Relaxed structures from a DFT study of these cases:
- a Si dangling bond (backed by two Ge and one O) with added O near the interface of HfO2/SiO2 on Si0.75Ge0.25(001) strained to Si
- a Si dangling bond (backed by two Ge and one O) near the interface of HfO2/SiO2 on Si0.75Ge0.25(001) strained to Si

They can include metastable forms and reference structures, such as a clean host or a free molecule. Learned potentials proposed many of the starting structures, and made any amorphous part.

A periodic cell (Ge22H3Hf33O131Si100, charge -1), relaxed in HSE06:
289
Lattice="10.8885 0 0 0 10.8885 0 1.0626 -0.3853 38.1647" pbc="T T T"
O 2.79 2.847 0.12
Si 4.242 9.533 0.119
Si 4.064 3.865 0.21
Si 2.168 7.183 0.219
O 8.324 8.038 0.166
Si 9.447 9.211 0.156
Si 1.59 1.765 0.299
Si 7.42 1.844 0.431
Si 9.125 3.559 0.43
Si 7.205 6.892 0.395
Si 0.315 8.167 1.41
Ge 2.904 0.097 1.455
Si 8.49 0.062 1.523
Ge 5.613 8.205 1.549
Si 3.127 5.572 1.592
Ge 0.05 2.763 1.725
Si 5.682 2.822 1.651
Ge 8.341 5.362 1.744
Si 4.308 1.396 2.925
Ge 1.569 4.253 2.915
Si 9.873 6.807 2.894
Si 1.573 9.557 2.889
Ge 7.041 9.625 2.907
Si 9.743 1.289 3.103
Si 4.373 6.852 3.076
Si 6.936 4.115 3.157
Si 5.636 0.048 4.33
Ge 2.936 2.778 4.304
Si 2.931 8.23 4.321
Ge 8.446 8.18 4.277
Si 0.28 -0.022 4.388
Si 8.36 2.71 4.402
Si 0.231 5.526 4.389
Si 5.677 5.524 4.497
Si 1.594 1.398 5.743
Si 6.99 1.371 5.722
Si 4.274 4.137 5.738
Si 9.757 4.111 5.731
Si 1.591 6.876 5.708
Si 9.776 9.539 5.713
Si 4.304 9.569 5.728
Si 7.082 6.871 5.786
Ge 8.384 0.012 7.091
Si 2.977 0.072 7.11
Ge 5.623 2.738 7.098
Si 0.225 2.753 7.117
Ge 2.925 5.506 7.123
Si 8.435 5.492 7.126
Ge 0.201 8.167 7.123
Si 5.682 8.222 7.126
Si 4.301 1.393 8.543
Si 9.754 1.39 8.484
Si 1.559 4.125 8.507
Ge 7.015 4.141 8.494
Si 4.341 6.842 8.504
Ge 1.588 9.592 8.495
Si 7.03 9.556 8.525
Si 9.744 6.817 8.558
Si 11.052 0.022 9.869
Si 5.705 0.051 9.89
Ge 8.372 2.718 9.908
Si 2.959 2.814 9.863
Si 5.647 5.487 9.904
Si 11.112 5.465 9.911
Ge 2.981 8.199 9.913
Si 8.376 8.198 9.904
Si 1.563 1.416 11.094
Si 9.716 4.133 11.248
Si 6.998 6.845 11.25
Si 4.322 4.134 11.319
Si 1.578 6.825 11.287
Si 4.391 9.583 11.251
Si 9.71 9.56 11.311
Si 7.011 1.362 11.36
Ge 2.971 0.127 12.471
Ge 11.065 2.674 12.514
Si 11.106 8.193 12.642
Si 5.668 2.75 12.726
Ge 8.343 5.49 12.66
Si 2.993 5.556 12.669
Ge 5.696 8.204 12.715
Si 8.347 -0.011 12.757
Si 1.657 9.608 13.834
Ge 1.576 4.093 13.851
Si 9.771 1.331 14.033
Si 4.294 1.352 14.044
Si 9.751 6.866 14.045
Si 6.991 4.116 14.129
Si 4.251 6.927 14.161
Ge 7.05 9.533 14.314
Si 2.644 2.518 15.207
Si 10.917 5.221 15.197
Si 0.552 0.184 15.256
Si 8.707 2.973 15.297
Si 3.268 8.79 15.316
Si 5.853 5.769 15.43
Si 5.066 10.433 15.355
Si 8.268 7.845 15.608
O 1.571 1.386 15.682
O 9.812 4.111 15.744
O 7.076 6.764 15.849
H 0.779 5.822 16.316
O 8.176 2.208 16.639
O 3.045 3.301 16.566
O 11.203 10.261 16.664
H 5.306 -0.029 16.763
O 2.49 8.684 16.788
O 5.146 5.41 16.852
O 8.911 8.078 17.102
Si 1.289 9.39 17.649
O 6.471 3.537 18.031
Si 7.865 2.72 18.147
Si 2.583 3.395 18.114
O 1.068 4.007 18.227
O 10.051 5.934 18.164
Si 5.326 4.652 18.264
O 11.235 8.272 18.335
Si 9.803 7.522 18.353
O 9.225 3.495 18.61
O 2.652 1.927 18.752
O 3.831 4.229 18.757
Si 10.501 4.508 18.812
O 1.964 10.294 18.804
O 7.478 1.506 19.113
O 5.958 5.563 19.439
Si 2.049 0.768 19.687
O 9.039 7.785 19.78
O 11.429 1.25 20.056
O 6.643 10.094 20.142
Si 7.515 0.561 20.419
O 10.705 4.722 20.381
O 9.105 0.265 20.627
O 2.913 0.585 21.027
Si 6.38 5.198 20.968
Si 10.373 1.034 21.237
O 7.815 4.532 21.241
Si 9.195 8.005 21.388
Hf 5.98 8.815 21.481
O 5.261 4.186 21.592
O 6.377 6.675 21.653
O 7.042 1.231 21.799
O 3.228 5.776 21.838
O 10.359 8.952 21.791
Hf 9.703 4.47 22.008
O 4.133 8.236 21.998
O 10.026 2.424 22.063
O 9.299 6.582 22.21
O 7.849 8.577 22.196
O 2.852 3.158 22.333
O 1.545 7.717 22.338
Si 3.873 4.389 22.363
O 11.024 0.286 22.517
Si 3.01 7.21 22.541
O 5.394 10.275 22.758
Hf 3.13 1.047 22.948
O 11.273 4.818 23.318
Hf 0.69 9.248 23.323
Hf 7.574 6.657 23.493
O 2.589 9.97 23.45
Hf 6.571 0.863 23.703
O 4.877 1.944 23.748
O 1.579 1.831 23.883
O 3.829 4.623 24.013
O 6.466 5.033 23.978
Hf 10.431 1.547 24.145
O 8.85 4.882 24.102
O 8.401 1.992 24.166
O 3.356 7.241 24.21
O 5.875 7.636 24.195
Hf 4.43 9.222 24.326
Hf 1.837 3.842 24.354
O 11.463 7.84 24.849
Hf 10.421 6.045 24.909
O 8.732 7.457 24.939
O 10.649 10.621 24.922
O 6.213 10.172 25.072
O 3.699 0.333 25.247
Hf 7.488 3.624 25.187
Hf 5.039 5.934 25.156
O 11.003 3.076 25.428
O 1.374 5.496 25.63
O 6.568 1.694 25.69
Hf 4.529 2.195 25.889
O 2.709 3.016 26.058
O 5.576 4.019 26.07
Hf 2.154 7.321 26.213
O 3.705 8.784 26.218
O 6.701 6.273 26.478
O 3.757 6.031 26.68
O 8.608 9.783 26.686
O 9.773 6.006 26.772
Hf 6.82 -0.244 26.942
O 1.458 0.784 27.043
Hf 8.303 7.594 26.951
Hf 10.519 10.447 27.006
O 7.982 3.768 27.073
O 1.277 9.131 27.067
Hf 3.008 10.474 27.119
O 9.921 1.476 27.211
Hf 0.923 2.718 27.348
O 4.7 0.894 27.512
O 6.533 8.809 27.733
Hf 6.511 4.931 28.069
O 9.97 7.938 28.198
O 7.267 1.155 28.335
O 10.379 3.928 28.342
O 1.959 6.912 28.255
O 2.235 3.776 28.497
Hf 8.874 2.514 28.575
O 4.903 3.679 28.584
Hf 3.385 5.462 28.68
O 8.003 6.22 28.714
Hf 9.94 5.858 28.933
O 5.23 6.388 29.026
O 2.733 9.744 29.087
O 10.589 10.34 29.059
Hf 11.693 8.534 29.175
Hf 5.607 1.911 29.355
O 0.865 1.87 29.553
O 7.276 3.471 29.56
Hf 5.848 8.33 29.591
O 5.433 10.467 29.778
O 3.737 1.494 30.032
O 11.086 6.91 30.271
Hf 2.338 2.917 30.368
O 9.211 1.872 30.457
O 2.946 5.041 30.557
O 7.417 8.345 30.629
Hf 3.666 10.377 30.693
O 9.557 4.679 30.825
Hf 10.815 0.47 30.876
O 4.445 8.476 31.038
O 11.654 9.342 31.094
O 5.813 2.512 31.381
Hf 7.907 3.176 31.613
O 1.915 0.826 31.757
O 1.059 3.662 31.799
Si 10.57 4.473 32.051
O 7.101 4.919 32.243
Si 7.777 8.504 32.212
O 3.491 3.309 32.294
Hf 11.135 7.785 32.309
O 2.41 7.152 32.389
O 9.17 7.745 32.394
O 9.885 0.262 32.596
Hf 2.513 5.13 32.621
O 7.717 10.016 32.647
Si 4.827 2.503 32.685
O 7.651 1.705 32.845
O 11.235 5.74 32.785
O 3.144 9.764 32.811
O 4.245 0.99 32.917
O 6.528 7.61 32.947
Si 2.716 0.401 33.126
O 9.707 3.522 33.067
O 4.76 5.925 33.071
Hf 4.077 7.909 33.071
Si 6.406 5.947 33.236
Si 8.461 0.456 33.535
O 5.435 3.068 34.084
O 11.169 8.518 34.142
O 1.969 0.708 34.481
O 2.501 5.212 34.573
O 9.305 1.524 34.712
Si 9.917 2.97 34.661
O 7.122 5.769 34.688
O 7.579 -0.184 34.894
O 3.475 7.633 34.947
O 11.505 2.861 35.14
O 9.201 4.229 35.438
O 9.439 6.934 35.411
O 3.315 2.675 35.484
Si 10.772 7.882 35.548
Si 1.887 1.924 35.56
Si 4.937 2.649 35.589
Si 8.442 5.671 35.627
Si 2.568 6.444 35.592
O 5.488 1.163 35.914
O 1.081 6.918 36.026
Si 6.783 0.205 36.209
O 10.677 9.051 36.708
O 5.478 3.652 36.765
O 1.843 1.233 37.033
O 3.1 5.904 37.035
O 6.125 9.805 37.027
O 7.787 0.983 37.211
O 7.884 5.781 37.154
H 10.698 3.638 37.293
O 4.159 8.057 37.87

A periodic cell (Ge22H3Hf33O131Si100, charge +1), relaxed in HSE06:
289
Lattice="10.8885 0 0 0 10.8885 0 1.0626 -0.3853 38.1647" pbc="T T T"
Si 4.094 9.43 0.05
O 2.834 2.763 0.158
Si 4.045 3.855 0.219
O 8.315 8.127 0.202
Si 9.471 9.27 0.196
Si 1.599 1.735 0.309
Si 1.988 7.051 0.283
Si 7.187 6.995 0.38
Si 7.5 1.797 0.477
Si 9.133 3.566 0.485
Si 0.24 8.136 1.502
Ge 2.84 0.02 1.571
Si 8.503 0.048 1.641
Si 5.674 2.763 1.609
Si 3.063 5.503 1.638
Ge 5.546 8.205 1.643
Ge 0.05 2.748 1.805
Ge 8.293 5.378 1.774
Si 4.295 1.362 2.925
Si 9.802 6.797 2.948
Ge 1.56 4.207 2.984
Si 1.506 9.507 2.978
Ge 6.999 9.613 2.954
Si 6.893 4.074 3.146
Si 4.318 6.802 3.11
Si 9.744 1.278 3.19
Si 5.603 0.038 4.397
Ge 2.921 2.729 4.376
Si 8.327 2.704 4.446
Si 0.174 5.49 4.445
Si 2.892 8.188 4.385
Ge 8.393 8.151 4.367
Si 5.636 5.467 4.524
Si 0.248 10.837 4.484
Si 1.576 1.358 5.81
Si 6.965 1.358 5.767
Si 4.252 4.099 5.79
Si 9.716 4.083 5.785
Si 1.548 6.834 5.753
Si 7.027 6.821 5.827
Si 4.27 9.539 5.771
Si 9.732 9.515 5.781
Si 2.954 0.034 7.177
Ge 8.346 -0.007 7.157
Ge 5.601 2.71 7.165
Si 11.086 2.725 7.171
Ge 2.888 5.468 7.176
Si 8.396 5.463 7.183
Ge 11.055 8.133 7.184
Si 5.645 8.188 7.174
Si 9.726 1.364 8.532
Si 4.306 6.811 8.545
Ge 1.557 9.558 8.545
Si 4.277 1.361 8.596
Si 1.527 4.093 8.558
Ge 6.989 4.113 8.55
Si 9.708 6.788 8.608
Si 6.994 9.524 8.57
Si 5.678 0.019 9.941
Si 11.023 -0.007 9.92
Si 2.934 2.785 9.912
Ge 8.347 2.69 9.967
Si 11.082 5.437 9.96
Si 5.617 5.463 9.955
Ge 2.951 8.166 9.966
Si 8.347 8.174 9.952
Si 1.539 1.386 11.133
Si 9.69 4.107 11.293
Si 1.548 6.796 11.33
Si 6.972 6.821 11.29
Si 4.364 9.551 11.292
Si 6.985 1.331 11.405
Si 4.295 4.105 11.362
Si 9.681 9.535 11.355
Ge 2.946 0.098 12.514
Ge 11.044 2.644 12.555
Si 2.967 5.53 12.707
Ge 8.316 5.466 12.703
Si 11.081 8.17 12.682
Si 8.322 -0.037 12.803
Si 5.645 2.723 12.767
Ge 5.674 8.182 12.758
Ge 1.552 4.068 13.88
Si 1.632 9.582 13.871
Si 4.274 1.322 14.079
Si 9.751 1.304 14.067
Si 9.729 6.842 14.076
Si 6.966 4.092 14.163
Si 4.225 6.904 14.189
Ge 7.023 9.512 14.354
Si 2.625 2.496 15.234
Si 10.901 5.202 15.23
Si 0.532 0.162 15.298
Si 8.69 2.952 15.323
Si 3.243 8.762 15.353
Si 5.042 10.409 15.399
Si 5.827 5.748 15.457
Si 8.245 7.821 15.637
O 1.55 1.367 15.709
O 9.795 4.09 15.763
O 7.054 6.74 15.864
H 0.777 5.808 16.336
O 3.041 3.295 16.573
O 8.158 2.181 16.653
O 11.185 10.232 16.695
H 5.287 -0.051 16.804
O 2.464 8.644 16.813
O 5.107 5.403 16.869
O 8.894 8.06 17.119
Si 1.269 9.357 17.681
O 6.464 3.542 18.019
Si 2.576 3.374 18.124
Si 7.847 2.71 18.157
O 1.057 3.978 18.223
O 10.034 5.905 18.151
Si 5.307 4.64 18.277
Si 9.784 7.489 18.367
O 11.214 8.242 18.363
O 9.215 3.47 18.619
O 2.658 1.895 18.731
O 3.818 4.207 18.776
Si 10.492 4.484 18.809
O 1.959 10.264 18.82
O 7.438 1.501 19.115
O 5.944 5.558 19.441
Si 2.053 0.75 19.682
O 9.008 7.737 19.786
O 11.437 1.252 20.04
O 6.652 10.07 20.122
Si 7.516 0.54 20.404
O 10.705 4.716 20.374
O 9.112 0.256 20.583
O 2.919 0.572 21.02
Si 6.376 5.184 20.963
Si 10.373 1.022 21.209
O 7.814 4.524 21.231
Si 9.188 7.982 21.386
Hf 5.987 8.796 21.459
O 5.267 4.162 21.587
O 6.373 6.658 21.654
O 7.061 1.201 21.792
O 3.237 5.758 21.822
O 10.355 8.939 21.754
O 10.02 2.407 22.046
Hf 9.698 4.455 21.993
O 4.143 8.224 22.019
O 9.305 6.568 22.225
O 7.845 8.559 22.197
O 2.848 3.144 22.323
Si 3.877 4.37 22.35
O 1.55 7.704 22.301
O 11.021 0.271 22.488
Si 3.009 7.189 22.522
O 5.399 10.26 22.734
Hf 3.133 1.034 22.936
O 11.268 4.801 23.302
Hf 0.691 9.232 23.281
O 2.586 9.956 23.435
Hf 7.568 6.637 23.486
Hf 6.571 0.844 23.686
O 4.886 1.937 23.732
O 1.575 1.816 23.868
O 3.831 4.602 24.002
O 6.462 5.01 23.978
Hf 10.427 1.539 24.107
O 8.846 4.861 24.096
O 8.397 1.982 24.155
O 3.342 7.213 24.194
O 5.87 7.609 24.195
Hf 1.835 3.827 24.329
Hf 4.433 9.194 24.285
O 11.454 7.825 24.811
Hf 10.417 6.029 24.884
O 8.721 7.437 24.939
O 10.635 10.608 24.888
Hf 5.032 5.917 25.143
O 6.211 10.151 25.051
O 3.704 0.329 25.218
Hf 7.488 3.605 25.169
O 10.998 3.061 25.411
O 1.368 5.481 25.606
O 6.567 1.674 25.684
Hf 4.53 2.187 25.864
O 2.705 3.003 26.043
O 5.575 4.006 26.085
Hf 2.146 7.313 26.161
O 3.7 8.771 26.18
O 6.69 6.265 26.481
O 3.746 6.025 26.661
O 8.603 9.761 26.675
O 9.782 5.992 26.759
Hf 6.82 -0.254 26.913
Hf 8.295 7.575 26.939
Hf 10.521 10.424 26.941
O 1.452 0.769 27.013
O 1.274 9.116 27.025
O 7.978 3.749 27.063
Hf 3.013 10.467 27.065
O 9.925 1.452 27.195
Hf 0.932 2.707 27.311
O 4.684 0.893 27.502
O 6.504 8.814 27.722
Hf 6.503 4.914 28.05
O 1.928 6.891 28.217
O 9.97 7.926 28.176
O 7.255 1.132 28.338
O 10.381 3.908 28.355
Hf 8.866 2.493 28.528
O 2.238 3.781 28.473
O 4.902 3.672 28.624
Hf 3.371 5.466 28.641
O 8.022 6.164 28.698
Hf 9.955 5.854 28.897
O 5.21 6.392 29
O 2.772 9.702 29.023
O 10.619 10.321 29.022
Hf 0.83 8.506 29.125
Hf 5.589 1.873 29.354
O 0.923 1.864 29.513
O 7.292 3.458 29.562
Hf 5.766 8.326 29.552
O 5.395 10.471 29.8
O 3.728 1.498 30.06
O 11.06 6.937 30.271
O 9.266 1.867 30.419
Hf 2.357 2.966 30.353
O 2.887 5.109 30.528
O 7.38 8.196 30.533
Hf 10.892 0.482 30.729
Hf 3.601 10.352 30.675
O 9.542 4.643 30.911
O 0.917 9.355 31.034
O 4.418 8.477 31.069
O 5.856 2.482 31.4
Hf 7.928 3.231 31.544
O 1.945 0.843 31.761
O 1.069 3.685 31.816
Si 10.589 4.492 32.118
Si 7.717 8.403 32.095
O 3.516 3.391 32.209
O 7.071 4.912 32.241
Hf 11.166 7.86 32.282
O 9.886 0.085 32.424
O 2.407 7.218 32.429
O 9.178 7.849 32.364
O 7.467 9.95 32.461
Hf 2.525 5.193 32.6
Si 4.829 2.596 32.661
O 7.825 1.702 32.788
O 11.246 5.809 32.766
O 6.516 7.582 32.916
O 3.215 9.839 32.863
Si 8.417 0.238 33.069
Si 2.745 0.471 33.145
O 4.246 1.127 33.053
O 4.732 5.953 33.107
Hf 4.066 7.961 33.138
O 9.786 3.581 33.231
Si 6.379 5.936 33.24
O 5.418 3.313 34.005
O 11.201 8.69 34.098
O 1.919 0.782 34.464
O 2.426 5.178 34.574
O 8.285 0.046 34.69
O 7.187 5.824 34.66
Si 9.984 3.414 34.879
O 3.407 7.59 34.987
O 11.512 2.881 35.253
O 8.811 2.473 35.419
O 9.628 4.882 35.448
O 9.268 7.438 35.423
O 3.494 2.516 35.522
Si 5.12 2.774 35.521
Si 10.762 8.109 35.517
Si 1.958 1.954 35.58
Si 8.488 6.038 35.603
Si 2.435 6.427 35.586
Si 7.815 1.204 35.7
O 6.226 1.588 35.665
O 11.826 6.962 35.917
O 5.425 3.764 36.797
O 10.802 9.183 36.781
O 5.869 9.705 37.037
O 1.854 1.261 37.055
O 2.852 5.852 37.066
O 7.873 5.964 37.118
O 8.179 0.776 37.208
H 10.726 3.649 37.36
O 3.997 7.921 38.052
